Relaxed surfaces of Fe8Co (I4/mmm)

Miller indices refer to the conventional cell with roughly a = 8.6 Å, c = 2.8 Å. A slab's termination, or an adsorbate's site, needn't be the most stable one. Unless it was free, the lattice is the bulk crystal's, which may come from another functional.

A (110) slab (2 Co and 16 Fe atoms, net moment 46.9 μB), relaxed in r2SCAN with the first 6 atoms held:
18
Lattice="2.8432 0 0 1.4216 6.0725 0 0 0 24.2867" pbc="T T F"
Fe 1.422 0 11.144
Fe 2.843 2.031 11.112
Fe 1.422 4.042 11.112
Co 0 0 13.142
Fe 1.422 1.998 13.142
Fe 2.843 4.074 13.142
Co 1.422 0 7.149
Fe 2.843 1.988 7.08
Fe 1.422 4.084 7.08
Fe 0 0 9.075
Fe 1.422 2.033 9.089
Fe 2.843 4.039 9.089
Fe 1.422 0 15.132
Fe 2.843 2.031 15.174
Fe 1.422 4.041 15.174
Fe 0 0 17.155
Fe 1.422 2.019 17.17
Fe 2.843 4.054 17.17

A (110) slab (2 Co and 16 Fe atoms, net moment 47.1 μB), relaxed in r2SCAN:
18
Lattice="2.8432 0 0 1.4216 6.0725 0 0 0 24.2742" pbc="T T F"
Fe 2.843 2.03 7.085
Fe 1.422 4.043 7.085
Fe 1.422 0 7.157
Co 0 0 9.114
Fe 1.422 2.003 9.1
Fe 2.843 4.069 9.1
Fe 1.422 0 11.112
Fe 2.843 2.029 11.13
Fe 1.422 4.043 11.13
Fe 1.422 2.029 13.144
Fe 2.843 4.043 13.144
Fe 0 0 13.162
Co 1.422 0 15.16
Fe 2.843 2.003 15.174
Fe 1.422 4.069 15.174
Fe 0 0 17.117
Fe 1.422 2.03 17.189
Fe 2.843 4.043 17.189

A (301) slab (6 Co and 48 Fe atoms, net moment 141.4 μB), relaxed in r2SCAN:
54
Lattice="7.4205 0 0 2.4511 7.0039 0 0 0 24.2521" pbc="T T F"
Fe 6.63 1.137 7.132
Fe 4.087 1.169 7.111
Fe 2.454 3.471 7.111
Fe 4.926 3.495 7.102
Fe 7.397 3.505 7.105
Fe 5.751 5.824 7.105
Fe 8.215 5.829 7.084
Fe 3.263 5.882 7.132
Co 1.649 1.17 7.181
Fe 2.46 0.007 9.102
Fe 0.82 2.32 9.102
Fe 3.303 2.343 9.112
Fe 5.766 2.342 9.1
Fe 4.115 4.669 9.1
Fe 6.58 4.669 9.093
Fe 9.054 4.694 9.112
Fe 7.422 6.995 9.112
Co 9.87 7.003 9.111
Fe 1.66 1.178 11.127
Fe 4.127 1.18 11.121
Fe 6.604 1.157 11.113
Fe 2.477 3.506 11.121
Fe 4.942 3.507 11.113
Fe 7.419 3.536 11.135
Fe 5.788 5.834 11.135
Co 8.241 5.847 11.119
Fe 3.274 5.851 11.113
Fe 0.027 0.019 13.139
Fe 2.492 0.02 13.131
Fe 0.842 2.345 13.131
Fe 3.309 2.348 13.125
Fe 5.786 2.369 13.139
Fe 4.147 4.679 13.139
Co 6.6 4.683 13.133
Fe 9.053 4.696 13.118
Fe 7.422 6.993 13.118
Fe 1.666 1.182 15.14
Fe 4.15 1.206 15.15
Fe 2.509 3.518 15.15
Co 4.971 3.527 15.141
Fe 7.419 3.534 15.14
Fe 5.787 5.835 15.14
Fe 6.624 1.184 15.152
Fe 3.306 5.861 15.152
Fe 8.261 5.861 15.16
Fe 0.043 0.031 17.15
Fe 4.993 0.021 17.147
Fe 2.516 0.055 17.141
Fe 0.883 2.356 17.141
Co 3.32 2.356 17.071
Fe 5.76 2.389 17.12
Fe 4.158 4.647 17.12
Fe 1.669 4.705 17.147
Fe 6.626 4.701 17.169

A (100) slab (3 Co and 24 Fe atoms, net moment 72.5 μB), relaxed in r2SCAN:
27
Lattice="2.8432 0 0 0 8.5878 0 0 0 25.5714" pbc="T T F"
Fe 0 0 7.098
Fe 0 2.869 7.149
Fe 0 5.719 7.149
Fe 1.422 1.433 8.465
Co 1.422 4.294 8.472
Fe 1.422 7.155 8.465
Fe 0 0 9.914
Fe 0 2.871 9.926
Fe 0 5.716 9.926
Fe 1.422 1.412 11.375
Fe 1.422 4.294 11.356
Fe 1.422 7.176 11.375
Co 0 0 12.786
Fe 0 2.87 12.786
Fe 0 5.718 12.786
Fe 1.422 1.412 14.196
Fe 1.422 4.294 14.215
Fe 1.422 7.176 14.196
Fe 0 2.871 15.645
Fe 0 5.716 15.645
Fe 0 0 15.658
Fe 1.422 1.433 17.107
Co 1.422 4.294 17.1
Fe 1.422 7.155 17.107
Fe 0 2.869 18.422
Fe 0 5.719 18.422
Fe 0 0 18.474

A (310) slab (4 Co and 32 Fe atoms, net moment 95.9 μB), relaxed in r2SCAN:
36
Lattice="2.8432 0 0 1.4216 13.5785 0 0 0 24.1438" pbc="T T F"
Fe 1.422 2.829 7.164
Fe 2.843 7.226 7.224
Fe 1.422 11.892 7.184
Fe 2.843 0.933 7.926
Fe 2.843 9.976 7.929
Co 1.422 5.436 8.035
Fe 2.843 3.641 8.906
Fe 1.422 8.168 8.896
Fe 2.843 12.708 8.932
Fe 1.422 1.777 9.811
Fe 2.843 6.323 9.789
Fe 1.422 10.855 9.788
Co 2.843 0.005 10.728
Fe 1.422 4.524 10.74
Fe 2.843 9.069 10.708
Fe 2.843 2.713 11.609
Fe 1.422 7.259 11.632
Fe 2.843 11.788 11.607
Fe 1.422 0.888 12.511
Fe 2.843 5.434 12.535
Fe 1.422 9.938 12.537
Fe 1.422 3.623 13.404
Co 2.843 8.142 13.416
Fe 1.422 12.657 13.436
Fe 1.422 6.37 14.333
Fe 2.843 1.824 14.354
Fe 2.843 10.87 14.356
Fe 2.843 4.506 15.238
Fe 1.422 9.017 15.212
Fe 2.843 13.558 15.248
Co 1.422 2.711 16.108
Fe 2.843 7.214 16.218
Fe 1.422 11.749 16.214
Fe 2.843 0.921 16.92
Fe 1.422 5.318 16.98
Fe 2.843 9.834 16.96

A (101) slab (4 Co and 32 Fe atoms, net moment 96.2 μB), relaxed in r2SCAN:
36
Lattice="6.2367 0 0 0.324 6.2282 0 0 0 24.0482" pbc="T T F"
Fe 4.671 4.434 7.143
Fe 2.316 0.234 7.185
Fe 0.354 2.3 7.185
Fe 4.249 2.088 7.902
Fe 2.306 4.135 7.902
Co 0.03 0.029 8.006
Fe 1.992 1.891 8.877
Fe 6.244 3.977 8.878
Fe 4.296 6.029 8.878
Fe 5.906 1.643 9.765
Fe 3.937 3.737 9.759
Fe 1.947 5.813 9.765
Fe 3.618 1.472 10.68
Fe 1.658 3.536 10.68
Co 5.916 5.616 10.689
Fe 1.328 1.261 11.57
Fe 5.588 3.356 11.574
Fe 3.642 5.406 11.574
Fe 5.265 1.026 12.474
Fe 3.288 3.122 12.479
Fe 1.299 5.205 12.474
Fe 2.958 0.846 13.368
Fe 0.999 2.91 13.368
Co 5.261 4.995 13.36
Fe 0.68 0.645 14.289
Fe 4.947 2.74 14.283
Fe 2.993 4.798 14.283
Fe 4.609 0.406 15.17
Fe 2.625 2.492 15.171
Fe 0.645 4.582 15.17
Co 4.586 4.354 16.043
Fe 2.31 0.248 16.146
Fe 0.367 2.294 16.146
Fe 4.263 2.082 16.863
Fe 2.301 4.149 16.863
Fe 6.506 6.177 16.905

A (210) slab (6 Co and 48 Fe atoms, net moment 142.8 μB), relaxed in r2SCAN:
54
Lattice="2.8432 0 0 0 19.2028 0 0 0 25.0385" pbc="T T F"
Fe 0 1.386 7.196
Fe 0 7.669 7.206
Fe 0 14.149 7.191
Fe 1.422 12.203 7.724
Co 1.422 5.812 7.795
Fe 1.422 18.631 7.762
Fe 0 3.87 8.291
Fe 0 10.228 8.297
Fe 0 16.634 8.287
Fe 1.422 1.919 9.043
Fe 1.422 8.335 9.017
Fe 1.422 14.743 9.007
Co 0 -0.001 9.647
Fe 0 6.384 9.637
Fe 0 12.809 9.664
Fe 1.422 17.295 10.245
Fe 1.422 4.46 10.268
Fe 1.422 10.869 10.252
Fe 0 8.973 10.93
Fe 0 15.347 10.942
Fe 0 2.567 10.951
Fe 1.422 0.632 11.545
Fe 1.422 7.053 11.591
Co 1.422 13.443 11.554
Fe 0 5.111 12.195
Fe 0 11.539 12.182
Fe 0 17.912 12.187
Fe 1.422 16.013 12.844
Fe 1.422 3.211 12.852
Fe 1.422 9.584 12.856
Fe 0 14.07 13.447
Fe 0 1.289 13.494
Co 0 7.68 13.484
Fe 1.422 5.776 14.096
Fe 1.422 12.15 14.108
Fe 1.422 18.556 14.087
Fe 0 3.828 14.793
Fe 0 10.255 14.787
Fe 0 16.663 14.771
Co 1.422 1.921 15.391
Fe 1.422 8.314 15.375
Fe 1.422 14.739 15.402
Fe 0 0.002 15.996
Fe 0 6.38 16.031
Fe 0 12.788 16.021
Fe 1.422 10.896 16.742
Fe 1.422 17.253 16.747
Fe 1.422 4.489 16.751
Co 0 15.311 17.244
Fe 0 2.492 17.277
Fe 0 8.921 17.315
Fe 1.422 0.534 17.842
Fe 1.422 6.974 17.847
Fe 1.422 13.454 17.832

A (001) slab (8 Co and 64 Fe atoms, net moment 193.4 μB), relaxed in r2SCAN:
72
Lattice="8.5878 0 0 0 8.5878 0 0 0 24.0912" pbc="T T F"
Fe 2.889 0 7.09
Fe 5.699 0 7.09
Fe 0 2.889 7.09
Fe 2.873 2.873 7.138
Fe 5.715 2.873 7.138
Fe 0 5.699 7.09
Fe 2.873 5.715 7.138
Fe 5.715 5.715 7.138
Co 0 0 7.181
Fe 1.406 1.406 8.464
Fe 4.294 1.427 8.459
Fe 7.182 1.406 8.464
Fe 1.427 4.294 8.459
Co 4.294 4.294 8.454
Fe 7.161 4.294 8.459
Fe 1.406 7.182 8.464
Fe 4.294 7.161 8.459
Fe 7.182 7.182 8.464
Co 0 0 9.948
Fe 2.867 0 9.908
Fe 5.721 0 9.908
Fe 0 2.867 9.908
Fe 2.876 2.876 9.92
Fe 5.711 2.876 9.92
Fe 0 5.721 9.908
Fe 2.876 5.711 9.92
Fe 5.711 5.711 9.92
Fe 1.415 1.415 11.336
Fe 4.294 1.426 11.335
Fe 7.173 1.415 11.336
Fe 1.426 4.294 11.335
Co 4.294 4.294 11.315
Fe 7.162 4.294 11.335
Fe 1.415 7.173 11.336
Fe 4.294 7.162 11.335
Fe 7.173 7.173 11.336
Co 0 0 12.776
Fe 2.868 0 12.757
Fe 5.72 0 12.757
Fe 0 2.868 12.757
Fe 2.879 2.879 12.755
Fe 5.709 2.879 12.755
Fe 0 5.72 12.757
Fe 2.879 5.709 12.755
Fe 5.709 5.709 12.755
Co 4.294 4.294 14.143
Fe 1.418 1.418 14.171
Fe 4.294 1.427 14.184
Fe 7.17 1.418 14.171
Fe 1.427 4.294 14.184
Fe 7.161 4.294 14.184
Fe 1.418 7.17 14.171
Fe 4.294 7.161 14.184
Fe 7.17 7.17 14.171
Co 0 0 15.638
Fe 2.867 0 15.632
Fe 5.721 0 15.632
Fe 0 2.867 15.632
Fe 2.888 2.888 15.627
Fe 5.7 2.888 15.627
Fe 0 5.721 15.632
Fe 2.888 5.7 15.627
Fe 5.7 5.7 15.627
Co 4.294 4.294 16.91
Fe 1.421 1.421 16.953
Fe 4.294 1.405 17.001
Fe 7.167 1.421 16.953
Fe 1.405 4.294 17.001
Fe 7.183 4.294 17.001
Fe 1.421 7.167 16.953
Fe 4.294 7.183 17.001
Fe 7.167 7.167 16.953

A (211) slab (5 Co and 40 Fe atoms, net moment 119.2 μB), relaxed in r2SCAN:
45
Lattice="6.2367 0 0 -0.9721 7.3565 0 0 0 24.8137" pbc="T T F"
Fe 2.725 0.214 7.165
Fe 2.313 2.655 7.161
Fe 1.923 5.105 7.165
Fe 0.349 0.796 7.822
Fe -0.001 3.314 7.814
Co -0.28 5.739 7.927
Fe 4.287 1.455 8.571
Fe 3.937 3.895 8.562
Fe 3.658 6.348 8.562
Fe 1.981 1.892 9.364
Fe 1.657 4.335 9.377
Fe 1.321 6.799 9.373
Fe 5.914 2.427 10.129
Fe 5.581 4.912 10.113
Co 5.263 7.355 10.111
Fe 3.97 0.525 10.889
Fe 3.615 2.976 10.876
Fe 3.292 5.421 10.883
Fe 1.622 1.029 11.652
Fe 1.326 3.489 11.656
Fe 1.003 5.932 11.659
Co 5.589 1.563 12.407
Fe 5.261 3.993 12.424
Fe 4.944 6.489 12.39
Fe 3.319 2.096 13.162
Fe 2.966 4.55 13.155
Fe 2.642 6.993 13.158
Fe 1.326 0.149 13.938
Fe 0.97 2.6 13.925
Fe 0.677 5.061 13.93
Fe 5.264 0.698 14.685
Co 4.942 3.127 14.703
Fe 4.624 5.57 14.701
Fe 2.959 1.233 15.45
Fe 2.648 3.683 15.44
Fe 2.311 6.147 15.437
Fe 0.654 1.67 16.243
Fe 0.311 4.134 16.252
Fe 0.032 6.587 16.252
Co 4.248 4.743 16.887
Fe 4.591 2.33 16.991
Fe 3.969 7.168 17
Fe 2.216 2.911 17.648
Fe 2.046 5.377 17.648
Fe 2.627 0.471 17.652

A (332) slab (9 Co and 72 Fe atoms, net moment 217 μB), relaxed in r2SCAN:
81
Lattice="7.4205 0 0 0 12.1449 0 0 0 23.4766" pbc="T T F"
Fe 4.226 0 7.15
Fe 6.801 4.012 7.128
Fe 4.323 4.103 7.116
Fe 4.323 8.042 7.116
Fe 6.801 8.133 7.128
Co 1.753 0 7.241
Fe 6.764 0 7.151
Fe 1.845 4.108 7.151
Fe 1.845 8.037 7.151
Fe 0.799 2.023 8.199
Fe 5.734 2.031 8.184
Fe 3.267 2.064 8.184
Co 0.843 6.072 8.223
Fe 3.294 6.072 8.224
Fe 5.815 6.072 8.195
Fe 0.799 10.122 8.199
Fe 3.267 10.081 8.184
Fe 5.734 10.114 8.184
Co 0.011 0 9.411
Fe 2.473 0 9.405
Fe 4.979 0 9.424
Fe 2.504 4.046 9.414
Fe 4.975 4.047 9.399
Fe 0.022 4.069 9.41
Fe 0.022 8.076 9.41
Fe 2.504 8.099 9.414
Fe 4.975 8.098 9.399
Fe 1.666 2.03 10.579
Fe 4.13 2.032 10.567
Fe 6.61 1.998 10.577
Fe 1.648 6.072 10.565
Fe 4.166 6.072 10.601
Co 6.613 6.072 10.565
Fe 1.666 10.115 10.579
Fe 4.13 10.113 10.567
Fe 6.61 10.147 10.577
Fe 0.82 0 11.725
Co 5.786 0 11.738
Fe 0.841 4.039 11.739
Fe 3.311 4.039 11.737
Fe 5.786 4.067 11.738
Fe 0.841 8.106 11.739
Fe 3.311 8.106 11.737
Fe 5.786 8.078 11.738
Fe 3.333 0 11.751
Fe 0.022 2.032 12.909
Fe 2.486 2.03 12.898
Fe 4.963 1.998 12.899
Fe 2.504 6.072 12.912
Co 4.96 6.072 12.911
Fe 7.407 6.072 12.875
Fe 0.022 10.113 12.909
Fe 2.486 10.115 12.898
Fe 4.963 10.147 12.899
Fe 1.68 0 14.072
Co 4.141 0 14.066
Fe 6.594 0 14.052
Fe 1.648 4.046 14.063
Fe 6.598 4.047 14.078
Fe 4.13 4.069 14.067
Fe 1.648 8.099 14.063
Fe 4.13 8.076 14.067
Fe 6.598 8.098 14.078
Fe 3.353 2.023 15.277
Fe 5.839 2.031 15.292
Fe 0.885 2.064 15.293
Fe 0.858 6.072 15.252
Co 3.309 6.072 15.253
Fe 5.758 6.072 15.281
Fe 0.885 10.081 15.293
Fe 3.353 10.122 15.277
Fe 5.839 10.114 15.292
Co 2.399 0 16.235
Fe 4.809 0 16.325
Fe 7.346 0 16.327
Fe 4.772 4.012 16.348
Fe 2.308 4.108 16.326
Fe 2.308 8.037 16.326
Fe 4.772 8.133 16.348
Fe 7.25 4.103 16.361
Fe 7.25 8.042 16.361

A (631) slab (9 Co and 72 Fe atoms, net moment 217 μB), relaxed in r2SCAN:
81
Lattice="7.4205 0 0 0.0671 12.1037 0 0 0 23.5233" pbc="T T F"
Fe 2.261 2 7.126
Fe 4.739 2.04 7.13
Fe 7.211 1.984 7.144
Fe 7.283 6.081 7.132
Fe 4.817 10.147 7.143
Fe 7.28 10.091 7.12
Fe 2.405 6.12 7.18
Fe 2.34 10.05 7.195
Co 4.866 6.047 7.26
Fe 3.312 0.003 8.196
Fe 5.784 0.018 8.207
Fe 0.873 4.026 8.182
Fe 3.345 4.015 8.199
Fe 5.818 4.033 8.213
Fe 0.895 8.091 8.228
Co 3.341 8.095 8.249
Fe 5.794 8.082 8.197
Fe 0.905 12.088 8.243
Fe 1.645 2.022 9.418
Fe 4.106 2.015 9.415
Fe 1.671 6.045 9.419
Fe 4.145 6.063 9.421
Fe 6.627 6.059 9.422
Co 1.686 10.091 9.438
Fe 4.151 10.095 9.426
Fe 6.655 10.106 9.432
Fe 6.588 2.001 9.455
Fe 4.962 0.015 10.608
Fe 0.028 4.037 10.585
Fe 2.49 4.031 10.581
Fe 4.965 4.011 10.621
Fe 2.512 8.08 10.577
Fe 4.992 8.075 10.598
Fe 7.456 8.068 10.599
Fe 2.516 12.093 10.596
Co 7.484 12.101 10.595
Fe 5.815 6.051 11.749
Fe 0.882 10.095 11.748
Fe 0.821 2.002 11.756
Fe 3.331 2.023 11.767
Co 5.786 2.013 11.762
Fe 0.86 6.045 11.751
Fe 3.337 6.034 11.775
Fe 3.359 10.084 11.772
Fe 5.825 10.078 11.774
Fe 6.608 0.014 12.902
Fe 1.703 4.036 12.927
Co 4.156 4.028 12.928
Fe 6.611 4.011 12.916
Fe 1.707 8.049 12.947
Fe 4.184 8.061 12.925
Fe 6.648 8.054 12.926
Fe 1.73 12.098 12.942
Fe 4.192 12.092 12.938
Fe 0.046 2.011 14.108
Fe 2.508 2.004 14.105
Fe 4.985 2.024 14.068
Fe 0.069 6.034 14.098
Co 2.534 6.038 14.085
Fe 4.985 6.023 14.091
Fe 0.074 10.066 14.102
Fe 2.549 10.084 14.104
Fe 5.012 10.07 14.101
Fe 0.807 0.01 15.324
Fe 3.279 0 15.342
Fe 0.84 4.022 15.327
Fe 3.314 4.041 15.281
Fe 5.789 4.008 15.317
Co 0.878 8.034 15.274
Fe 3.325 8.038 15.296
Fe 5.846 8.047 15.326
Fe 5.821 12.096 15.31
Fe 1.88 6.079 16.329
Fe 1.814 10.009 16.344
Co 6.774 10.082 16.264
Fe 1.891 2.026 16.398
Fe 4.362 2.041 16.379
Fe 6.833 1.985 16.393
Fe 4.36 6.038 16.404
Fe 6.823 5.982 16.38
Fe 4.357 10.048 16.392

A (321) slab (6 Co and 48 Fe atoms, net moment 143.4 μB), relaxed in r2SCAN:
54
Lattice="6.2367 0 0 -1.6202 9.2072 0 0 0 24.494" pbc="T T F"
Fe 4.635 1.299 7.236
Fe 1.945 4.368 7.239
Fe -0.622 7.389 7.254
Fe 2.207 1.883 7.669
Fe 3.23 8.049 7.667
Co -0.339 5.026 7.778
Fe 0.051 2.729 8.346
Fe 3.696 5.775 8.348
Fe 1.055 8.829 8.35
Fe 3.926 3.344 8.749
Fe 0.317 0.27 8.798
Fe 1.32 6.423 8.814
Fe 4.271 0.997 9.517
Fe 1.676 4.054 9.535
Co -0.958 7.14 9.531
Fe 1.968 1.67 10.105
Fe -0.651 4.758 10.096
Fe 2.994 7.82 10.121
Fe 3.301 5.441 10.74
Fe 0.655 8.51 10.744
Fe -0.323 2.351 10.767
Fe 3.612 3.069 11.315
Fe 1.004 6.135 11.337
Co 4.615 9.203 11.324
Fe 4.942 6.85 11.943
Fe 3.964 0.699 11.955
Fe 1.331 3.766 11.95
Fe 1.624 1.382 12.539
Fe 2.637 7.522 12.544
Fe 5.263 4.438 12.551
Co 5.59 2.085 13.17
Fe 2.965 5.153 13.157
Fe 0.356 8.219 13.179
Fe 3.314 2.778 13.75
Fe 4.291 8.937 13.727
Fe 0.668 5.847 13.754
Fe 3.621 0.411 14.389
Fe 0.974 3.468 14.373
Fe 4.62 6.53 14.398
Fe 1.318 1.084 14.977
Co 4.926 4.148 14.963
Fe 2.293 7.235 14.959
Fe 5.272 1.811 15.696
Fe 2.649 4.865 15.68
Fe 0.043 7.945 15.745
Fe 2.913 2.459 16.144
Fe 0.273 5.514 16.146
Fe 3.918 8.559 16.148
Co 4.307 6.262 16.716
Fe 3.381 0.198 16.825
Fe 0.739 3.239 16.827
Fe 4.591 3.899 17.24
Fe 0.953 0.782 17.258
Fe 2.023 6.92 17.255
